Relaxed point defects in Ge3Te2I4Cu2 (P-3m1)

Each is one defect in a periodic cell, named by the atoms that it adds and removes. Nearby atoms may have rearranged, and its site needn't be the most stable one. Unless it was free, the lattice is the bulk crystal's, which may come from another functional.

One interstitial H atom (Cu14Ge21HI28Te14, charge +1), relaxed in r2SCAN+rVV10:
78
Lattice="-8.3435 -7.2257 0 2.0859 -10.8386 0 -4.1718 0 20.9581" pbc="T T T"
Ge -4.001 -14.412 0.045
Ge -1.969 -10.781 0.017
Ge -8.229 -7.214 0.047
Ge -4.027 -7.204 -0.002
Ge 0.143 -7.142 0.065
Te -6.302 -15.65 1.737
Te -4.206 -12.041 1.743
Te -0.041 -12.042 1.738
Te -2.128 -8.434 1.729
Te -4.203 -4.813 1.748
Te -6.308 -8.416 1.753
Te -0.036 -4.809 1.754
Ge -2.029 -13.194 3.45
Ge 0.083 -9.577 3.448
Ge -6.189 -13.179 3.47
Ge -4.081 -9.578 3.466
Ge -8.269 -9.545 3.481
Ge -1.981 -5.953 3.485
Ge -6.17 -5.945 3.471
I -4.26 -14.431 5.247
I -2.168 -10.809 5.236
I -4.271 -7.2 5.237
I -2.161 -3.617 5.234
I -6.357 -10.834 5.256
I -8.443 -7.201 5.276
I -0.076 -7.225 5.269
I -4.125 -9.488 8.468
I -4.025 -2.365 8.453
I -8.228 -9.544 8.634
I -6.163 -5.892 8.63
I -1.915 -5.937 8.591
I -6.07 -13.137 8.691
I -8.259 -16.788 8.882
Cu -3.72 -11.759 9.707
Cu -6.079 -8.265 9.734
Cu -3.954 -4.685 9.698
Cu -6.107 -15.519 9.802
Cu -8.155 -11.931 9.789
Cu -2.132 -8.292 9.777
Cu -1.979 -1.262 9.804
Cu -1.548 -10.513 10.861
Cu -4.097 -9.631 11.102
Cu -4.131 -2.3 11.07
Cu -8.464 -9.72 11.227
Cu -6.437 -6.069 11.234
Cu -2.258 -6.063 11.16
Cu -6.475 -13.37 11.257
I -4.289 -12.087 12.223
I -4.311 -4.783 12.246
I -6.301 -8.506 12.289
I -6.398 -15.737 12.41
I -8.496 -12.101 12.366
I -10.487 -8.483 12.436
I -2.184 -8.412 12.409
H -7.39 -4.25 14.002
I -6.44 -3.7 15.458
I -8.482 -14.52 15.7
I -10.543 -10.925 15.717
I -6.368 -10.903 15.695
I -2.215 -10.898 15.717
I -8.468 -7.314 15.692
I -4.297 -7.281 15.697
Ge -8.254 -12.054 17.493
Ge -10.353 -8.441 17.502
Ge -6.178 -8.437 17.472
Ge -2.013 -8.448 17.5
Ge -4.032 -4.874 17.54
Ge -4.096 -11.961 17.583
Ge -8.361 -4.88 17.577
Te -10.488 -13.274 19.214
Te -6.308 -13.292 19.208
Te -8.385 -9.663 19.213
Te -4.215 -9.665 19.202
Te -6.322 -6.051 19.211
Te -10.477 -6.048 19.2
Te -4.214 -2.432 19.226
Ge -6.127 -3.579 20.936
Ge -10.297 -10.761 20.953

One interstitial H atom (Cu14Ge21HI28Te14, charge -1), loosely relaxed in r2SCAN+rVV10:
78
Lattice="-8.3435 -7.2257 0 2.0859 -10.8386 0 -4.1718 0 20.9581" pbc="T T T"
Ge -6.279 -10.677 0.049
Ge 0.157 -7.318 0.049
Ge -2.256 -3.738 0.019
Te -4.154 -12.031 1.642
Te 0.017 -12.023 1.629
Te -2.085 -8.419 1.648
Te 0.009 -4.785 1.631
Te -6.198 -15.652 1.732
Te -6.256 -8.368 1.715
Te -4.189 -4.841 1.712
Ge -6.305 -13.191 3.347
Ge -2.098 -13.185 3.321
Ge -4.167 -9.617 3.316
Ge -0.032 -9.649 3.325
Ge -2.063 -5.997 3.337
Ge -8.383 -9.619 3.35
Ge -6.244 -5.976 4.582
I -2.046 -10.823 5.121
I -6.269 -10.719 5.149
I -2.09 -3.629 5.146
I 0.097 -7.164 5.156
I -4.163 -14.038 5.287
I -8.657 -7.351 5.276
I -3.804 -7.367 5.281
H -6.251 -5.994 6.143
I -6.255 -13.232 8.594
I -8.337 -9.617 8.623
I -4.178 -9.623 8.6
I -0.013 -9.6 8.629
I -2.093 -5.997 8.649
I -4.156 -2.399 8.639
I -6.251 -5.995 8.769
Cu -6.312 -15.604 9.828
Cu -8.318 -12.035 9.803
Cu -4.176 -12.038 9.797
Cu -6.254 -8.457 9.824
Cu -2.111 -8.411 9.808
Cu -2.087 -1.178 9.808
Cu -4.142 -4.76 9.89
Cu -8.324 -16.858 11.219
Cu -6.246 -13.27 11.174
Cu -8.311 -9.619 11.202
Cu -4.178 -9.62 11.177
Cu -2.106 -6.025 11.238
Cu -4.172 -2.44 11.228
Cu -6.259 -6.029 11.342
I -6.277 -15.641 12.416
I -8.334 -12.044 12.373
I -4.175 -12.049 12.366
I -6.248 -8.46 12.417
I -10.411 -8.44 12.379
I -2.095 -8.443 12.379
I -4.161 -4.817 12.461
I -8.382 -14.481 15.656
I -10.428 -10.867 15.689
I -6.279 -10.898 15.653
I -2.086 -10.901 15.67
I -4.161 -7.279 15.672
I -8.301 -7.24 15.653
I -6.262 -3.644 15.668
Ge -8.334 -12.113 17.479
Ge -4.168 -12.082 17.478
Ge -10.504 -8.503 17.466
Ge -6.285 -8.467 17.453
Ge -2.072 -8.408 17.481
Ge -8.288 -4.909 17.471
Ge -4.174 -4.872 17.514
Te -10.432 -13.255 19.177
Te -6.262 -13.269 19.167
Te -8.35 -9.651 19.155
Te -4.169 -9.643 19.172
Te -6.268 -6.055 19.162
Te -10.417 -6.028 19.176
Te -4.166 -2.417 19.162
Ge -6.289 -10.849 20.839
Ge -8.386 -14.492 20.912
Ge -2.079 -10.843 20.867
Ge -8.373 -7.256 20.915
